Relaxed surfaces of TeAl2O6 (P42/mnm)

Miller indices refer to the conventional cell with roughly a = 4.4 Å, c = 8.7 Å. A slab's termination, or an adsorbate's site, needn't be the most stable one. Unless it was free, the lattice is the bulk crystal's, which may come from another functional.

A (110) slab (16 Al, 48 O and 8 Te atoms), relaxed in r2SCAN+rVV10:
72
Lattice="6.2841 0 0 0 8.7162 0 0 0 26.1563" pbc="T T F"
O 0 2.915 7.028
O 0 5.801 7.028
O 0 0 7.09
Al 0 1.412 8.079
Al 0 7.304 8.079
O 1.956 1.485 8.241
O 4.328 1.485 8.241
Te 0 4.358 8.188
O 1.986 4.358 8.249
O 4.298 4.358 8.249
O 1.956 7.232 8.241
O 4.328 7.232 8.241
Te 3.142 0 8.483
Al 3.142 2.951 8.53
Al 3.142 5.765 8.53
O 0 0 9.537
O 0 2.905 9.517
O 0 5.811 9.517
O 3.142 0 10.339
O 3.142 2.889 10.332
O 3.142 5.827 10.332
Te 0 0 11.427
Al 0 2.916 11.386
Al 0 5.8 11.386
O 1.246 1.472 11.493
O 5.038 1.472 11.493
O 1.225 4.358 11.484
O 5.059 4.358 11.484
O 1.246 7.244 11.493
O 5.038 7.244 11.493
Al 3.142 1.448 11.608
Te 3.142 4.358 11.59
Al 3.142 7.268 11.608
O 3.142 0 12.773
O 3.142 2.898 12.805
O 3.142 5.818 12.805
O 0 0 13.383
O 0 2.898 13.352
O 0 5.818 13.352
Al 0 1.448 14.549
Al 0 7.268 14.549
Te 0 4.358 14.567
Te 3.142 0 14.729
O 1.896 1.472 14.663
O 4.388 1.472 14.663
O 1.917 4.358 14.673
O 4.367 4.358 14.673
O 1.896 7.244 14.663
O 4.388 7.244 14.663
Al 3.142 2.916 14.77
Al 3.142 5.8 14.77
O 0 0 15.817
O 0 2.889 15.824
O 0 5.827 15.824
O 3.142 0 16.62
O 3.142 2.905 16.639
O 3.142 5.811 16.639
Al 0 2.951 17.626
Al 0 5.765 17.626
Te 0 0 17.673
O 1.186 1.485 17.916
O 5.098 1.485 17.916
O 1.156 4.358 17.907
O 5.129 4.358 17.907
O 1.186 7.232 17.916
O 5.098 7.232 17.916
Te 3.142 4.358 17.968
Al 3.142 1.412 18.077
Al 3.142 7.304 18.077
O 3.142 0 19.067
O 3.142 2.915 19.128
O 3.142 5.801 19.128

A (101) slab (12 Al, 36 O and 6 Te atoms), relaxed in r2SCAN+rVV10:
54
Lattice="4.4435 0 0 0 9.7835 0 0 0 25.0641" pbc="T T F"
O 0.645 4.692 7.082
O 1.577 9.584 7.082
O 3.469 1.701 7.223
O 3.196 6.593 7.223
Al 4.375 3.126 7.612
Al 2.29 8.017 7.612
Te 2.299 0.867 8.473
O 1.305 2.515 8.508
Te 4.366 5.758 8.473
O 0.917 7.406 8.508
O 3.383 4.112 8.727
O 3.282 9.004 8.727
O 0.967 0.222 9.78
O 1.255 5.114 9.78
Al 2.169 3.455 9.945
Al 0.052 8.346 9.945
O 3.145 1.783 9.959
O 3.52 6.675 9.959
O 0.876 2.81 11.098
O 1.346 7.702 11.098
Al 0.024 1.122 11.175
Al 2.197 6.013 11.175
O 3.063 4.352 11.329
O 3.602 9.244 11.329
O 1.352 0.537 12.433
O 0.87 5.429 12.433
Te 0 3.729 12.532
Te 2.222 8.621 12.532
O 3.573 2.029 12.631
O 3.092 6.921 12.631
O 1.381 3.106 13.735
O 0.841 7.998 13.735
Al 2.246 1.445 13.889
Al 4.419 6.336 13.889
O 3.568 4.648 13.966
O 3.098 9.54 13.966
O 0.923 0.783 15.105
Al 2.274 4.003 15.119
O 1.299 5.675 15.105
Al 4.391 8.895 15.119
O 3.189 2.344 15.284
O 3.477 7.236 15.284
O 1.06 3.346 16.337
O 1.162 8.238 16.337
O 3.526 0.051 16.556
Te 0.077 1.7 16.591
O 3.139 4.943 16.556
Te 2.144 6.591 16.591
Al 0.068 4.332 17.452
Al 2.153 9.224 17.452
O 1.247 0.865 17.841
O 0.975 5.757 17.841
O 3.799 2.765 17.982
O 2.867 7.657 17.982

A (100) slab (12 Al, 36 O and 6 Te atoms), relaxed in r2SCAN+rVV10:
54
Lattice="4.4435 0 0 0 8.7162 0 0 0 27.1155" pbc="T T F"
O 1.578 0 7.046
O 1.512 2.927 7.006
O 1.512 5.789 7.006
Al 2.063 1.393 7.953
Te 2.134 4.358 8.022
Al 2.063 7.323 7.953
O 3.164 0 8.793
O 3.189 2.901 8.769
O 3.189 5.815 8.769
O 0.895 1.491 9.381
O 0.871 4.358 9.414
O 0.895 7.225 9.381
Te 4.422 0 10.205
Al 4.411 2.913 10.232
Al 4.411 5.804 10.232
O 3.534 1.473 11.08
O 3.53 4.358 11.056
O 3.534 7.244 11.08
O 1.324 0 11.588
O 1.307 2.898 11.592
O 1.307 5.818 11.592
Al 2.197 1.44 12.438
Al 2.197 7.276 12.438
Te 2.194 4.358 12.455
O 3.063 0 13.286
O 3.08 2.894 13.313
O 3.08 5.822 13.313
O 0.858 1.464 13.803
O 0.841 4.358 13.829
O 0.858 7.252 13.803
Te 4.415 0 14.66
Al 4.418 2.918 14.678
Al 4.418 5.798 14.678
O 3.529 1.46 15.524
O 3.546 4.358 15.527
O 3.529 7.256 15.524
O 1.312 2.885 16.035
O 1.312 5.831 16.035
O 1.309 0 16.059
Al 2.189 1.445 16.883
Te 2.2 4.358 16.911
Al 2.189 7.271 16.883
O 3.093 0 17.702
O 3.117 2.867 17.734
O 3.117 5.849 17.734
O 0.967 1.457 18.347
O 0.942 4.358 18.323
O 0.967 7.26 18.347
Te 4.356 0 19.093
Al 4.284 2.965 19.163
Al 4.284 5.751 19.163
O 3.734 1.431 20.109
O 3.8 4.358 20.069
O 3.734 7.285 20.109

A (201) slab (20 Al, 60 O and 10 Te atoms), relaxed in r2SCAN+rVV10:
90
Lattice="4.4435 0 0 0 17.9898 0 0 0 26.3642" pbc="T T F"
O 0.562 6.176 7.124
O 0.714 9.024 7.767
O 3.482 3.209 7.887
Al 4.379 4.68 7.999
O 1.594 1.278 8.146
Te 0.078 7.441 8.452
O 0.597 11.786 8.494
O 3.413 5.898 8.898
O 3.236 16.366 8.914
O 1.342 4.282 8.969
Al 2.301 17.811 9.005
Al 0.117 10.272 9.127
O 0.801 14.549 9.178
Te 2.313 2.604 9.275
O 3.442 8.622 9.491
Al 0.145 12.921 9.726
O 1.32 7.035 9.783
O 3.301 1.061 9.865
O 0.935 17.417 10.015
O 3.471 11.342 10.237
Al 2.236 5.419 10.264
Te 4.386 15.739 10.306
O 3.183 3.82 10.542
O 1.3 9.774 10.455
O 0.992 2.268 10.688
O 3.45 14.126 10.819
Al 2.233 8.225 10.963
O 1.289 12.617 11.136
Al 0.073 0.622 11.178
O 3.12 6.617 11.385
O 0.909 5.062 11.481
Te 2.222 11.025 11.63
O 3.541 16.999 11.565
O 1.287 15.438 11.747
Al 0.06 3.42 11.879
O 3.12 9.377 12.11
Al 2.196 13.859 12.223
O 0.905 7.881 12.262
O 3.636 1.835 12.35
O 1.37 0.284 12.455
Te 0.036 6.255 12.72
O 3.107 12.246 12.783
Al 2.218 16.609 12.873
O 0.875 10.676 12.976
O 3.601 4.609 13.128
O 1.379 3.122 13.236
O 3.097 15.044 13.388
Al 4.439 9.111 13.492
Te 2.258 1.475 13.644
O 0.886 13.474 13.581
O 3.592 7.447 13.909
O 1.415 5.895 14.014
Al 4.418 11.86 14.142
O 3.127 17.839 14.102
O 0.898 16.343 14.254
Al 2.282 4.31 14.485
O 3.509 10.282 14.617
Te 0 14.695 14.734
O 1.319 8.721 14.799
O 3.131 2.668 14.883
O 0.898 1.113 14.979
Al 2.295 7.108 15.186
O 3.511 13.103 15.229
Al 0.011 17.495 15.401
O 1.228 11.594 15.545
O 3.214 5.462 15.676
O 0.961 3.91 15.822
O 3.522 15.946 15.91
Al 0.014 2.311 16.1
Te 2.164 9.981 16.059
O 1.249 14.378 16.128
O 3.157 8.303 16.349
O 1.079 6.669 16.499
O 3.542 0.695 16.581
Al 2.367 12.799 16.638
O 1.221 17.098 16.873
Te 0.091 5.126 17.089
O 3.023 11.171 17.186
Al 2.338 15.448 17.237
O 3.564 3.448 17.395
Al 0.079 7.909 17.359
O 1.191 1.832 17.466
O 1.014 9.354 17.45
Te 2.3 0.289 17.912
O 2.819 13.933 17.87
O 3.816 6.453 18.218
Al 2.157 3.051 18.365
O 1.26 4.521 18.477
O 2.936 16.696 18.597
O 2.784 1.554 19.24

A (101) slab (20 Al, 60 O and 10 Te atoms), relaxed in r2SCAN+rVV10 with the first 34 atoms held:
90
Lattice="4.4435 0 0 0 9.7835 0 0 0 32.9816" pbc="T T F"
O 3.57 2.027 12.645
O 3.095 6.919 12.645
O 1.363 3.11 13.746
O 0.859 8.002 13.746
Al 2.222 1.437 13.858
Al 0 6.329 13.858
O 3.57 4.637 13.975
O 3.095 9.529 13.975
O 0.873 0.803 15.048
O 1.348 5.694 15.048
Al 2.222 4.002 15.165
Al 0 8.894 15.165
O 3.081 2.33 15.277
O 3.584 7.221 15.277
O 0.873 3.412 16.378
O 1.348 8.304 16.378
Te 0 1.711 16.491
Te 2.222 6.602 16.491
O 3.57 0.009 16.604
O 3.095 4.901 16.604
O 1.363 1.092 17.705
O 0.859 5.984 17.705
Al 0 4.311 17.816
Al 2.222 9.203 17.816
O 3.57 2.619 17.934
O 3.095 7.511 17.934
O 1.348 3.676 19.006
O 0.873 8.568 19.006
Al 2.222 1.984 19.124
Al 0 6.876 19.124
O 3.081 0.311 19.236
O 3.584 5.203 19.236
O 0.873 1.394 20.337
O 1.348 6.286 20.337
O 0.644 4.691 7.084
O 1.578 9.583 7.084
O 3.468 1.7 7.226
O 3.197 6.592 7.226
Al 4.374 3.125 7.615
Al 2.291 8.017 7.615
Te 2.299 0.865 8.475
O 1.304 2.514 8.511
Te 4.367 5.757 8.475
O 0.918 7.405 8.511
O 3.383 4.111 8.731
O 3.282 9.003 8.731
O 0.965 0.222 9.779
O 1.256 5.114 9.779
Al 2.165 3.454 9.948
Al 0.057 8.345 9.948
O 3.142 1.782 9.964
O 3.524 6.674 9.964
O 0.87 2.81 11.105
O 1.352 7.702 11.105
Al 0.022 1.121 11.175
Al 2.2 6.013 11.175
O 3.057 4.35 11.33
O 3.608 9.242 11.33
O 1.356 0.535 12.418
O 0.865 5.427 12.418
Te 4.431 3.729 12.539
Te 2.234 8.62 12.539
Te 2.21 4.585 20.443
Te 0.012 9.476 20.443
O 3.087 2.887 20.564
O 3.578 7.778 20.564
O 0.836 3.963 21.651
O 1.386 8.855 21.651
Al 4.422 2.3 21.806
Al 2.244 7.192 21.806
O 3.574 0.611 21.876
O 3.092 5.503 21.876
O 1.302 1.639 23.018
Al 4.387 4.86 23.033
O 0.92 6.531 23.018
Al 2.278 9.751 23.033
O 3.478 3.199 23.203
O 3.187 8.091 23.203
O 1.161 4.202 24.25
O 1.06 9.094 24.25
O 3.14 0.908 24.471
Te 2.145 2.556 24.506
O 3.525 5.799 24.471
Te 0.077 7.448 24.506
Al 0.069 0.296 25.367
Al 2.152 5.188 25.367
O 0.975 1.721 25.755
O 1.247 6.613 25.755
O 2.865 3.622 25.898
O 3.8 8.514 25.898
